Relaxed structures: monolayer ZrSe2 on V(100)

The learned potential PET-MAD placed the sheet on the contact. DFT then relaxed the sheet and the contact's outer planes.

The sheet on a slab of the contact (Se24V102Zr12), relaxed in r2SCAN+rVV10:
138
Lattice="0 6.5685 0 -22.7539 0 0 0 0 26.8305" pbc="T T F"
V -11.377 0 7.076
V -18.069 0.386 7.076
V -2.008 0.773 7.076
V -8.7 1.159 7.076
V -15.392 1.546 7.076
V -22.085 1.932 7.076
V -6.023 2.318 7.076
V -12.715 2.705 7.076
V -19.408 3.091 7.076
V -3.346 3.477 7.076
V -10.039 3.864 7.076
V -16.731 4.25 7.076
V -0.669 4.637 7.076
V -7.362 5.023 7.076
V -14.054 5.409 7.076
V -20.746 5.796 7.076
V -4.685 6.182 7.076
V 0 0 8.396
V -6.692 0.386 8.396
V -13.385 0.773 8.396
V -20.077 1.159 8.396
V -4.015 1.546 8.396
V -10.708 1.932 8.396
V -17.4 2.318 8.396
V -1.339 2.705 8.396
V -8.031 3.091 8.396
V -14.723 3.477 8.396
V -21.415 3.864 8.396
V -5.354 4.25 8.396
V -12.046 4.637 8.396
V -18.738 5.023 8.396
V -2.677 5.409 8.396
V -9.369 5.796 8.396
V -16.061 6.182 8.396
V -11.377 0 9.88
V -18.069 0.386 9.88
V -2.008 0.773 9.88
V -8.7 1.159 9.88
V -15.392 1.546 9.88
V -22.085 1.932 9.88
V -6.023 2.318 9.88
V -12.715 2.705 9.88
V -19.408 3.091 9.88
V -3.346 3.477 9.88
V -10.039 3.864 9.88
V -16.731 4.25 9.88
V -0.669 4.637 9.88
V -7.362 5.023 9.88
V -14.054 5.409 9.88
V -20.746 5.796 9.88
V -4.685 6.182 9.88
V 0 0 11.432
V -6.692 0.386 11.432
V -13.385 0.773 11.432
V -20.077 1.159 11.432
V -4.015 1.546 11.432
V -10.708 1.932 11.432
V -17.4 2.318 11.432
V -1.339 2.705 11.432
V -8.031 3.091 11.432
V -14.723 3.477 11.432
V -21.415 3.864 11.432
V -5.354 4.25 11.432
V -12.046 4.637 11.432
V -18.738 5.023 11.432
V -2.677 5.409 11.432
V -9.369 5.796 11.432
V -16.061 6.182 11.432
V -2.056 0.853 12.837
V -7.312 4.979 12.842
V -11.332 0.013 12.874
V -18.125 0.325 12.925
V -8.664 1.074 12.874
V -15.39 1.566 12.89
V -22.086 2.026 12.89
V -5.984 2.325 12.874
V -3.35 3.5 12.909
V -10.009 3.818 12.909
V -16.753 4.208 12.895
V -0.698 4.741 12.858
V -14.022 5.445 12.922
V -20.773 5.812 12.864
V -4.669 6.192 12.91
V -12.623 2.79 12.95
V -19.516 3.009 12.972
V -8.03 2.956 14.14
V -6.65 0.339 14.206
V -0.073 0.353 14.184
V -13.326 0.978 14.222
V -1.296 2.884 14.165
V -2.688 5.54 14.246
V -16.074 6.16 14.214
V -18.845 4.829 14.268
V -9.272 5.564 14.274
V -4.017 1.635 14.412
V -17.65 2.221 14.352
V -5.329 4.244 14.383
V -10.504 1.648 14.497
V -14.583 3.465 14.452
V -21.52 4.326 14.498
V -11.908 4.888 14.533
V -20.335 0.81 14.712
Se -19.745 3.012 15.739
Se -14.105 5.804 15.729
Se -12.348 2.72 15.819
Se -17.986 6.539 15.761
Se -16.192 2.885 16.172
Se -22.134 6.066 16.316
Se -10.451 6.115 16.349
Se -8.735 2.788 16.492
Se -6.824 6.05 16.539
Se -4.93 2.86 16.576
Se -1.368 3.03 16.582
Se -3.097 6.228 16.639
Zr -14.267 1.549 17.399
Zr -21.721 1.979 17.386
Zr -19.851 5.218 17.387
Zr -16.161 5.211 17.47
Zr -12.49 4.811 17.727
Zr -18.069 1.918 17.756
Zr -10.513 1.626 18.11
Zr -6.887 1.699 18.185
Zr -8.683 4.932 18.183
Zr -3.101 1.79 18.326
Zr -5.044 5.066 18.276
Zr -1.144 5.129 18.325
Se -14.466 3.781 19.05
Se -19.998 0.773 19.086
Se -21.649 4.048 19.136
Se -18.076 4.155 19.104
Se -12.615 0.471 19.228
Se -16.199 0.681 19.152
Se -0.822 0.906 19.406
Se -10.765 3.846 19.521
Se -8.786 0.564 19.749
Se -4.952 0.671 19.825
Se -6.85 3.876 19.8
Se -2.993 4.028 19.812

The sheet on a slab of the contact (Se24V119Zr12), relaxed in r2SCAN+rVV10:
155
Lattice="0 6.5685 0 -22.7539 0 0 0 0 28.3445" pbc="T T F"
V 0 0 7.085
V -6.692 0.386 7.085
V -13.385 0.773 7.085
V -20.077 1.159 7.085
V -4.015 1.546 7.085
V -10.708 1.932 7.085
V -17.4 2.318 7.085
V -1.339 2.705 7.085
V -8.031 3.091 7.085
V -14.723 3.477 7.085
V -21.415 3.864 7.085
V -5.354 4.25 7.085
V -12.046 4.637 7.085
V -18.738 5.023 7.085
V -2.677 5.409 7.085
V -9.369 5.796 7.085
V -16.061 6.182 7.085
V -11.377 0 8.404
V -18.069 0.386 8.404
V -2.008 0.773 8.404
V -8.7 1.159 8.404
V -15.392 1.546 8.404
V -22.085 1.932 8.404
V -6.023 2.318 8.404
V -12.715 2.705 8.404
V -19.408 3.091 8.404
V -3.346 3.477 8.404
V -10.039 3.864 8.404
V -16.731 4.25 8.404
V -0.669 4.637 8.404
V -7.362 5.023 8.404
V -14.054 5.409 8.404
V -20.746 5.796 8.404
V -4.685 6.182 8.404
V 0 0 9.895
V -6.692 0.386 9.895
V -13.385 0.773 9.895
V -20.077 1.159 9.895
V -4.015 1.546 9.895
V -10.708 1.932 9.895
V -17.4 2.318 9.895
V -1.339 2.705 9.895
V -8.031 3.091 9.895
V -14.723 3.477 9.895
V -21.415 3.864 9.895
V -5.354 4.25 9.895
V -12.046 4.637 9.895
V -18.738 5.023 9.895
V -2.677 5.409 9.895
V -9.369 5.796 9.895
V -16.061 6.182 9.895
V -11.377 0 11.423
V -18.069 0.386 11.423
V -2.008 0.773 11.423
V -8.7 1.159 11.423
V -15.392 1.546 11.423
V -22.085 1.932 11.423
V -6.023 2.318 11.423
V -12.715 2.705 11.423
V -19.408 3.091 11.423
V -3.346 3.477 11.423
V -10.039 3.864 11.423
V -16.731 4.25 11.423
V -0.669 4.637 11.423
V -7.362 5.023 11.423
V -14.054 5.409 11.423
V -20.746 5.796 11.423
V -4.685 6.182 11.423
V 0 0 12.923
V -6.692 0.386 12.923
V -13.385 0.773 12.923
V -20.077 1.159 12.923
V -4.015 1.546 12.923
V -10.708 1.932 12.923
V -17.4 2.318 12.923
V -1.339 2.705 12.923
V -8.031 3.091 12.923
V -14.723 3.477 12.923
V -21.415 3.864 12.923
V -5.354 4.25 12.923
V -12.046 4.637 12.923
V -18.738 5.023 12.923
V -2.677 5.409 12.923
V -9.369 5.796 12.923
V -16.061 6.182 12.923
V -2.064 0.852 14.344
V -7.298 5 14.338
V -11.318 0.028 14.377
V -18.117 0.335 14.441
V -8.657 1.092 14.394
V -15.378 1.582 14.402
V -22.078 2.026 14.405
V -5.975 2.35 14.382
V -3.345 3.517 14.427
V -9.997 3.837 14.43
V -16.746 4.206 14.407
V -0.692 4.74 14.377
V -14.009 5.449 14.434
V -20.774 5.825 14.371
V -4.664 6.209 14.428
V -12.605 2.81 14.462
V -19.52 3.01 14.489
V -7.984 3.014 15.639
V -6.596 0.387 15.712
V -0.088 0.388 15.7
V -13.288 0.992 15.716
V -1.306 2.904 15.689
V -16.052 6.176 15.708
V -18.854 4.845 15.761
V -9.222 5.608 15.769
V -2.703 5.587 15.771
V -4.031 1.745 15.926
V -17.644 2.234 15.869
V -10.447 1.678 16.018
V -14.537 3.484 15.979
V -5.292 4.337 15.958
V -21.519 4.359 16.015
V -11.862 4.919 16.045
V -20.347 0.803 16.239
Se -19.739 3.022 17.242
Se -14.079 5.823 17.22
Se -12.318 2.734 17.315
Se -17.968 6.552 17.252
Se -16.175 2.913 17.667
Se -22.122 6.088 17.828
Se -10.407 6.126 17.853
Se -8.682 2.781 17.991
Se -6.761 6.048 18.039
Se -4.886 2.873 18.114
Se -1.334 3.035 18.109
Se -3.054 6.228 18.178
Zr -14.245 1.573 18.885
Zr -21.696 1.989 18.92
Zr -19.829 5.24 18.887
Zr -16.131 5.234 18.968
Zr -12.465 4.825 19.212
Zr -18.041 1.934 19.251
Zr -10.482 1.641 19.604
Zr -6.837 1.697 19.698
Zr -8.643 4.937 19.674
Zr -4.995 5.068 19.803
Zr -3.06 1.788 19.86
Zr -1.113 5.131 19.855
Se -14.437 3.799 20.544
Se -16.169 0.704 20.646
Se -19.961 0.785 20.598
Se -18.046 4.175 20.596
Se -12.586 0.488 20.71
Se -21.607 4.063 20.655
Se -0.783 0.909 20.943
Se -10.732 3.861 21.007
Se -8.758 0.568 21.244
Se -6.827 3.879 21.308
Se -4.922 0.677 21.356
Se -2.954 4.031 21.35
